Relaxed structures from a DFT study of these cases:
- MoO2Cl2 adsorbed on a full inhibitor layer of isopropanol (bound by iPrOH + OH* → C3H7O* + H2O; 3.6 per nm²) on amorphous Al2O3 with 7.2 OH per nm²
- the reaction O-H* + MoO2Cl2 → O-MoO2Cl* + HCl at a full inhibitor layer of isopropanol (bound by iPrOH + OH* → C3H7O* + H2O; 3.6 per nm²) on amorphous Al2O3 with 7.2 OH per nm²
- the reaction [C3H7O]* + MoO2Cl2 → Cl* + [C3H7O]MoO2Cl at a full inhibitor layer of isopropanol (bound by iPrOH + OH* → C3H7O* + H2O; 3.6 per nm²) on amorphous Al2O3 with 7.2 OH per nm²
- MoO2Cl2 adsorbed on a full inhibitor layer of isopropanol (bound by iPrOH + OH* → C3H7O* + H2O; 3.6 per nm²), less one molecule per cell, on amorphous Al2O3 with 7.2 OH per nm²
- the reaction [C3H7O]* + MoO2Cl2 → Cl* + [C3H7O]MoO2Cl at a full inhibitor layer of isopropanol (bound by iPrOH + OH* → C3H7O* + H2O; 3.6 per nm²), less one molecule per cell, on amorphous Al2O3 with 7.2 OH per nm²
- the reaction O-H* + MoO2Cl2 → O-MoO2Cl* + HCl at a full inhibitor layer of isopropanol (bound by iPrOH + OH* → C3H7O* + H2O; 3.6 per nm²), less one molecule per cell, on amorphous Al2O3 with 7.2 OH per nm²

They can include metastable forms and reference structures, such as a clean host or a free molecule. Learned potentials proposed many of the starting structures, and made any amorphous part.

A slab (Al36C9Cl2H32MoO63), relaxed in r2SCAN+rVV10 with the first 52 atoms held:
143
Lattice="10.3634 0 0 -0.0736 10.699 0 0 0 30" pbc="T T F"
H 0.559 4.656 6
H 9.607 0.713 6.199
H 5.632 10.403 6.731
O 0.467 5.129 6.829
O 9.748 10.666 6.761
H 9.216 6.821 7.071
O 5.081 10.394 7.52
H 5.85 3.325 7.611
H 1.074 0.032 7.696
O 8.667 6.339 7.703
O 9.895 2.857 7.856
O 7.309 9.059 7.923
O 7.394 1.112 8.008
O 5.21 2.731 8.013
O 2.407 3.369 8.13
Al 9.449 4.684 8.081
Al 1.776 5.05 8.104
O 2.843 6.349 8.106
Al 8.641 10.293 8.097
O 1.708 0.529 8.281
Al 1.059 2.227 8.485
Al 5.694 1.061 8.626
O 7.882 4.029 8.639
O 9.609 8.793 8.656
Al 8.473 2.212 8.85
Al 5.698 9.097 8.78
Al 8.071 7.672 8.858
O 3.776 9.044 9.201
Al 3.864 3.176 9.336
O 0.419 4.942 9.326
O 9.387 0.712 9.424
Al 3.141 7.388 9.432
O 4.031 1.361 9.509
O 6.329 7.542 9.528
Al 2.936 10.63 9.5
O 5.972 10.427 9.972
Al 6.879 4.149 10.114
O 0.801 2.328 10.245
O 5.134 4.168 10.174
Al 10.305 8.272 10.16
O 1.593 7.613 10.329
O 9.011 7.104 10.36
O 7.605 2.534 10.503
O 2.728 4.054 10.619
Al 0.226 0.58 10.739
O 4.096 6.629 10.674
Al 0.954 4.024 10.781
O 1.936 10.629 10.955
O 7.274 5.504 11.122
Al 5.875 6.843 11.183
O 9.971 9.604 11.252
Al 4.009 4.947 11.604
Al 5.897 10.125 11.646
Al 8.888 5.93 11.701
O 10.061 4.551 11.96
Al 8.017 1.813 12.086
Al 1.986 7.274 12.088
O 9.749 1.336 12.203
O 6.382 8.445 12.193
O 2.456 5.643 12.547
O 4.388 10.528 12.498
O 6.932 0.522 12.573
O 5.239 5.969 12.614
O 0.272 7.446 12.693
Al 2.541 10.386 12.703
O 4.501 3.574 12.763
Al 10.076 9.139 12.904
O 2.742 8.53 13.07
O 7.613 3.11 13.179
O 2.288 1.429 13.299
O 8.628 5.944 13.509
O 0.86 10.228 13.558
Al 0.381 1.213 13.709
Al 3.475 2.582 13.805
Al 5.997 3.322 13.772
Al 9.706 4.382 13.816
Al 7.066 8.51 13.87
O 8.821 8.642 14.018
Al 5.263 0.215 14.07
Al 2.273 5.341 14.29
Al 5.137 6.138 14.316
O 0.3 2.912 14.362
O 5.045 1.907 14.474
O 0.564 5.533 14.549
Al 9.995 7.067 14.494
H 1.263 3.242 14.672
O 2.607 3.723 14.783
O 3.493 6.538 14.822
O 6.501 7.143 14.803
O 6.554 9.978 14.793
O 9.319 0.937 14.878
O 6.048 4.711 14.895
O 3.776 10.049 14.902
Al 2.889 8.301 14.953
Al 7.64 5.615 15.063
O 8.669 4.154 15.325
O 1.04 8.047 15.252
Al 7.989 0.073 15.616
Al 9.118 2.52 15.842
H 3.784 10.086 15.882
O 8.852 6.721 15.951
H 0.862 8.609 16.027
O 7.513 1.65 16.355
H 8.471 7.508 16.358
O 3.362 8.5 16.652
H 4.882 1.286 16.969
H 2.288 1.998 17.021
O 8.38 9.713 16.96
H 0.889 4.058 17.069
H 3.924 5.819 17.133
H 5.797 3.619 17.152
O 10.049 2.388 17.266
O 0.808 9.871 17.426
H 5.775 10.58 17.505
C 5.616 0.933 17.697
C 6.852 1.807 17.653
C 0.692 3.238 17.782
H 7.424 3.881 17.831
H 5.144 6.917 17.816
H 2.123 7.353 17.835
C 3.156 7.744 17.824
C 6.524 3.264 17.885
C 4.114 6.557 17.913
C 1.975 2.444 17.968
Mo 9.692 9.669 18.228
H 2.784 3.086 18.328
H 7.576 1.478 18.404
H 5.166 0.982 18.689
H 1.813 1.639 18.69
H 6.101 3.381 18.885
H 9.658 4.422 18.918
H 4.017 6.059 18.881
H 2.735 9.549 18.934
C 3.347 8.653 19.031
C 0.209 3.851 19.087
H 4.394 8.959 19.101
Cl 9.673 7.638 19.207
O 9.611 0.169 19.419
H 0.959 4.524 19.511
H -0.004 3.059 19.81
H 3.08 8.138 19.957
H 8.112 0.284 20.553
Cl 6.939 0.14 21.086

A slab (Al36C9ClH31MoO63), relaxed in r2SCAN+rVV10 with the first 52 atoms held:
141
Lattice="10.3634 0 0 -0.0736 10.699 0 0 0 30" pbc="T T F"
H 0.559 4.656 6
H 9.607 0.713 6.199
H 5.632 10.403 6.731
O 0.467 5.129 6.829
O 9.748 10.666 6.761
H 9.216 6.821 7.071
O 5.081 10.394 7.52
H 5.85 3.325 7.611
H 1.074 0.032 7.696
O 8.667 6.339 7.703
O 9.895 2.857 7.856
O 7.309 9.059 7.923
O 7.394 1.112 8.008
O 5.21 2.731 8.013
O 2.407 3.369 8.13
Al 9.449 4.684 8.081
Al 1.776 5.05 8.104
O 2.843 6.349 8.106
Al 8.641 10.293 8.097
O 1.708 0.529 8.281
Al 1.059 2.227 8.485
Al 5.694 1.061 8.626
O 7.882 4.029 8.639
O 9.609 8.793 8.656
Al 8.473 2.212 8.85
Al 5.698 9.097 8.78
Al 8.071 7.672 8.858
O 3.776 9.044 9.201
Al 3.864 3.176 9.336
O 0.419 4.942 9.326
O 9.387 0.712 9.424
Al 3.141 7.388 9.432
O 4.031 1.361 9.509
O 6.329 7.542 9.528
Al 2.936 10.63 9.5
O 5.972 10.427 9.972
Al 6.879 4.149 10.114
O 0.801 2.328 10.245
O 5.134 4.168 10.174
Al 10.305 8.272 10.16
O 1.593 7.613 10.329
O 9.011 7.104 10.36
O 7.605 2.534 10.503
O 2.728 4.054 10.619
Al 0.226 0.58 10.739
O 4.096 6.629 10.674
Al 0.954 4.024 10.781
O 1.936 10.629 10.955
O 7.274 5.504 11.122
Al 5.875 6.843 11.183
O 9.971 9.604 11.252
Al 4.009 4.947 11.604
Al 5.894 10.128 11.645
Al 8.887 5.926 11.697
O 10.058 4.547 11.953
Al 8.019 1.815 12.086
Al 1.996 7.278 12.09
O 9.748 1.331 12.209
O 6.379 8.451 12.192
O 4.389 10.535 12.498
O 6.922 0.533 12.573
O 2.465 5.648 12.554
O 5.239 5.972 12.615
O 0.284 7.451 12.7
Al 2.546 10.39 12.702
O 4.509 3.569 12.757
Al 10.08 9.141 12.903
O 2.742 8.535 13.079
O 7.623 3.12 13.172
O 2.297 1.429 13.305
O 8.628 5.938 13.503
O 0.867 10.227 13.555
Al 0.391 1.211 13.712
Al 3.486 2.585 13.809
Al 6.005 3.331 13.767
Al 9.692 4.366 13.808
Al 7.068 8.521 13.866
O 8.821 8.639 14.004
Al 5.287 0.226 14.063
Al 2.274 5.348 14.3
Al 5.138 6.147 14.318
O 0.308 2.913 14.351
O 5.062 1.916 14.481
O 0.557 5.512 14.538
Al 10.004 7.052 14.477
H 1.262 3.246 14.659
O 2.621 3.729 14.782
O 3.497 6.547 14.841
O 6.507 7.15 14.796
O 6.579 9.997 14.794
O 9.355 0.939 14.91
O 6.05 4.717 14.893
O 3.805 10.051 14.902
Al 2.877 8.315 14.962
Al 7.645 5.614 15.063
O 8.663 4.145 15.326
O 1.044 8.017 15.269
Al 8.037 0.047 15.637
Al 9.155 2.527 15.877
O 8.851 6.733 15.942
H 3.839 10.066 15.883
H 8.442 7.561 16.228
H 0.908 8.154 16.227
O 7.59 1.608 16.433
O 3.325 8.536 16.667
H 1.001 4.12 16.901
O 8.382 9.566 16.884
H 4.969 1.242 17.042
H 4.586 6.059 17.053
H 5.901 3.576 17.173
H 2.362 2.092 17.317
O 10.122 2.508 17.279
H 5.515 7.467 17.621
H 5.861 10.542 17.578
C 6.936 1.772 17.728
C 0.728 3.439 17.723
C 5.702 0.894 17.775
C 4.637 6.841 17.812
H 2.5 7.05 17.836
C 3.381 7.712 17.81
C 6.6 3.232 17.938
H 7.502 3.847 17.91
O 0.403 8.462 17.972
C 1.976 2.683 18.151
Mo 9.274 9.141 18.42
H 7.664 1.453 18.482
H 2.761 3.372 18.475
H 9.666 4.866 18.492
H 5.24 0.947 18.762
H 4.768 6.354 18.781
H 6.138 3.363 18.918
C 0.153 4.281 18.851
H 1.736 2.004 18.972
C 3.358 8.598 19.046
H 2.515 9.287 19.003
H 4.282 9.179 19.099
H 0.898 4.978 19.243
O 9.581 10.503 19.359
Cl 8.066 7.641 19.61
H 10.179 3.633 19.664
H 3.277 8 19.957

A slab (Al36C9Cl2H32MoO63), relaxed in r2SCAN+rVV10 with the first 52 atoms held:
143
Lattice="10.3634 0 0 -0.0736 10.699 0 0 0 30" pbc="T T F"
H 0.559 4.656 6
H 9.607 0.713 6.199
H 5.632 10.403 6.731
O 0.467 5.129 6.829
O 9.748 10.666 6.761
H 9.216 6.821 7.071
O 5.081 10.394 7.52
H 5.85 3.325 7.611
H 1.074 0.032 7.696
O 8.667 6.339 7.703
O 9.895 2.857 7.856
O 7.309 9.059 7.923
O 7.394 1.112 8.008
O 5.21 2.731 8.013
O 2.407 3.369 8.13
Al 9.449 4.684 8.081
Al 1.776 5.05 8.104
O 2.843 6.349 8.106
Al 8.641 10.293 8.097
O 1.708 0.529 8.281
Al 1.059 2.227 8.485
Al 5.694 1.061 8.626
O 7.882 4.029 8.639
O 9.609 8.793 8.656
Al 8.473 2.212 8.85
Al 5.698 9.097 8.78
Al 8.071 7.672 8.858
O 3.776 9.044 9.201
Al 3.864 3.176 9.336
O 0.419 4.942 9.326
O 9.387 0.712 9.424
Al 3.141 7.388 9.432
O 4.031 1.361 9.509
O 6.329 7.542 9.528
Al 2.936 10.63 9.5
O 5.972 10.427 9.972
Al 6.879 4.149 10.114
O 0.801 2.328 10.245
O 5.134 4.168 10.174
Al 10.305 8.272 10.16
O 1.593 7.613 10.329
O 9.011 7.104 10.36
O 7.605 2.534 10.503
O 2.728 4.054 10.619
Al 0.226 0.58 10.739
O 4.096 6.629 10.674
Al 0.954 4.024 10.781
O 1.936 10.629 10.955
O 7.274 5.504 11.122
Al 5.875 6.843 11.183
O 9.971 9.604 11.252
Al 4.009 4.947 11.604
Al 5.884 10.122 11.644
Al 8.892 5.936 11.704
O 10.055 4.545 11.956
Al 8.012 1.814 12.089
Al 1.984 7.264 12.084
O 9.744 1.334 12.202
O 6.37 8.45 12.197
O 4.387 10.532 12.509
O 6.89 0.549 12.576
O 2.472 5.645 12.565
O 5.236 5.969 12.618
O 0.26 7.415 12.659
Al 2.551 10.391 12.689
O 4.506 3.57 12.769
Al 10.094 9.117 12.897
O 2.727 8.531 13.066
O 7.627 3.115 13.188
O 2.301 1.425 13.312
O 8.609 5.919 13.516
O 0.872 10.226 13.535
Al 0.398 1.208 13.695
Al 3.487 2.581 13.823
Al 6.005 3.336 13.777
Al 9.679 4.366 13.812
Al 7.062 8.513 13.88
O 8.815 8.613 13.963
Al 5.345 0.229 14.056
Al 2.263 5.348 14.31
Al 5.124 6.148 14.321
O 0.292 2.909 14.356
O 5.067 1.913 14.491
O 0.547 5.518 14.534
Al 9.953 7.04 14.47
H 1.261 3.25 14.673
O 2.595 3.721 14.783
O 6.484 7.149 14.806
O 6.63 10.001 14.799
O 9.373 0.919 14.887
O 6.04 4.719 14.911
O 3.483 6.561 14.864
Al 2.843 8.331 14.94
O 3.886 9.983 14.916
Al 7.636 5.629 15.098
O 0.971 8.055 15.184
O 8.651 4.125 15.349
Al 8.066 10.633 15.683
Al 9.162 2.493 15.807
O 8.847 6.732 15.945
H 3.891 10.053 15.889
H 0.737 8.51 16.004
H 8.585 7.582 16.362
O 7.688 1.53 16.487
O 3.063 8.575 16.686
O 8.576 9.378 16.762
H 5.044 1.203 17.021
H 6.015 3.531 17.191
H 2.186 6.806 17.3
H 4.643 6.558 17.43
Cl 0.163 2.521 17.487
H 8.889 9.629 17.642
H 5.912 10.489 17.577
C 2.792 7.638 17.703
C 5.753 0.841 17.771
C 7.002 1.701 17.758
C 6.69 3.167 17.969
H 7.603 3.769 17.955
C 4.096 7.057 18.233
H 1.054 8.718 18.417
H 7.694 1.357 18.534
H 4.724 7.86 18.629
H 5.269 0.896 18.747
C 1.992 8.314 18.807
H 6.21 3.305 18.939
H 3.913 6.33 19.028
H 2.564 9.147 19.222
O 9.461 10.44 19.267
H 9.454 4.051 19.544
H 1.754 7.614 19.613
O 1.619 0.866 19.917
H 1.469 3.57 19.987
Mo 0.008 0.724 20.378
O 9.521 2.334 20.616
C 9.76 3.761 20.553
C 0.865 4.062 20.748
H 1.028 5.138 20.669
H 7.82 4.137 21.419
H 8.957 5.49 21.522
C 8.862 4.405 21.588
H 1.195 3.737 21.738
Cl 10.268 10.364 22.383
H 9.149 4.091 22.593

A slab (Al36C6ClH25O60), relaxed in r2SCAN+rVV10 with the first 52 atoms held:
128
Lattice="10.3634 0 0 -0.0736 10.699 0 0 0 30" pbc="T T F"
H 0.559 4.656 6
H 9.607 0.713 6.199
H 5.632 10.403 6.731
O 0.467 5.129 6.829
O 9.748 10.666 6.761
H 9.216 6.821 7.071
O 5.081 10.394 7.52
H 5.85 3.325 7.611
H 1.074 0.032 7.696
O 8.667 6.339 7.703
O 9.895 2.857 7.856
O 7.309 9.059 7.923
O 7.394 1.112 8.008
O 5.21 2.731 8.013
O 2.407 3.369 8.13
Al 9.449 4.684 8.081
Al 1.776 5.05 8.104
O 2.843 6.349 8.106
Al 8.641 10.293 8.097
O 1.708 0.529 8.281
Al 1.059 2.227 8.485
Al 5.694 1.061 8.626
O 7.882 4.029 8.639
O 9.609 8.793 8.656
Al 8.473 2.212 8.85
Al 5.698 9.097 8.78
Al 8.071 7.672 8.858
O 3.776 9.044 9.201
Al 3.864 3.176 9.336
O 0.419 4.942 9.326
O 9.387 0.712 9.424
Al 3.141 7.388 9.432
O 4.031 1.361 9.509
O 6.329 7.542 9.528
Al 2.936 10.63 9.5
O 5.972 10.427 9.972
Al 6.879 4.149 10.114
O 0.801 2.328 10.245
O 5.134 4.168 10.174
Al 10.305 8.272 10.16
O 1.593 7.613 10.329
O 9.011 7.104 10.36
O 7.605 2.534 10.503
O 2.728 4.054 10.619
Al 0.226 0.58 10.739
O 4.096 6.629 10.674
Al 0.954 4.024 10.781
O 1.936 10.629 10.955
O 7.274 5.504 11.122
Al 5.875 6.843 11.183
O 9.971 9.604 11.252
Al 4.009 4.947 11.604
Al 5.887 10.121 11.642
Al 8.893 5.933 11.704
O 10.055 4.542 11.956
Al 8.014 1.816 12.088
Al 1.983 7.263 12.082
O 9.745 1.335 12.206
O 6.372 8.449 12.195
O 4.388 10.532 12.501
O 6.893 0.549 12.576
O 2.473 5.646 12.568
O 5.234 5.972 12.62
O 0.259 7.414 12.658
Al 2.551 10.393 12.689
O 4.51 3.569 12.765
Al 10.094 9.118 12.898
O 2.724 8.533 13.061
O 7.63 3.119 13.184
O 2.302 1.426 13.313
O 8.608 5.916 13.517
O 0.871 10.226 13.539
Al 0.396 1.209 13.702
Al 3.489 2.584 13.821
Al 6.007 3.335 13.775
Al 9.676 4.356 13.815
Al 7.063 8.508 13.876
Al 5.342 0.23 14.048
O 8.815 8.611 13.966
Al 2.263 5.35 14.314
Al 5.124 6.148 14.322
O 0.298 2.907 14.367
O 5.069 1.912 14.487
O 0.545 5.512 14.533
Al 9.951 7.034 14.466
H 1.26 3.248 14.679
O 2.608 3.727 14.785
O 6.486 7.147 14.809
O 6.623 9.994 14.793
O 9.37 0.925 14.897
O 6.039 4.717 14.91
O 3.484 6.568 14.868
Al 2.842 8.335 14.93
O 3.88 9.989 14.9
Al 7.635 5.621 15.098
O 0.973 8.045 15.178
O 8.65 4.122 15.351
Al 8.043 10.653 15.671
Al 9.158 2.495 15.842
O 8.848 6.727 15.945
H 3.873 10.06 15.874
H 0.761 8.474 16.016
H 8.57 7.568 16.361
O 7.646 1.538 16.464
O 3.045 8.614 16.674
O 8.531 9.406 16.782
H 5.002 1.199 17.012
H 5.974 3.523 17.176
H 2.163 6.874 17.359
H 4.607 6.587 17.457
H 5.879 10.481 17.539
Cl 0.065 2.473 17.569
H 8.924 9.651 17.621
C 5.719 0.829 17.75
C 6.962 1.696 17.737
C 2.784 7.711 17.724
C 6.643 3.159 17.959
H 7.554 3.761 17.965
C 4.091 7.135 18.249
H 1.082 8.851 18.422
H 7.663 1.357 18.51
H 4.742 7.947 18.584
H 5.245 0.871 18.732
C 2.011 8.432 18.819
H 6.151 3.286 18.924
H 3.921 6.453 19.085
H 2.607 9.262 19.209
H 1.761 7.76 19.642

A molecule (C3ClH7MoO3), relaxed in r2SCAN+rVV10:
15
C3ClH7MoO3
C 0.72 1.287 1.034
C 0.1 0.57 -0.146
C -1.119 1.27 -0.705
O -0.313 -0.743 0.308
H -0.013 1.402 1.833
H 1.577 0.735 1.421
H 1.057 2.278 0.726
H 0.847 0.424 -0.935
H -1.546 0.702 -1.532
H -1.876 1.385 0.071
H -0.842 2.259 -1.072
Mo 0.156 -2.45 -0.215
O 0.889 -2.361 -1.731
O -1.233 -3.399 -0.341
Cl 1.596 -3.36 1.285
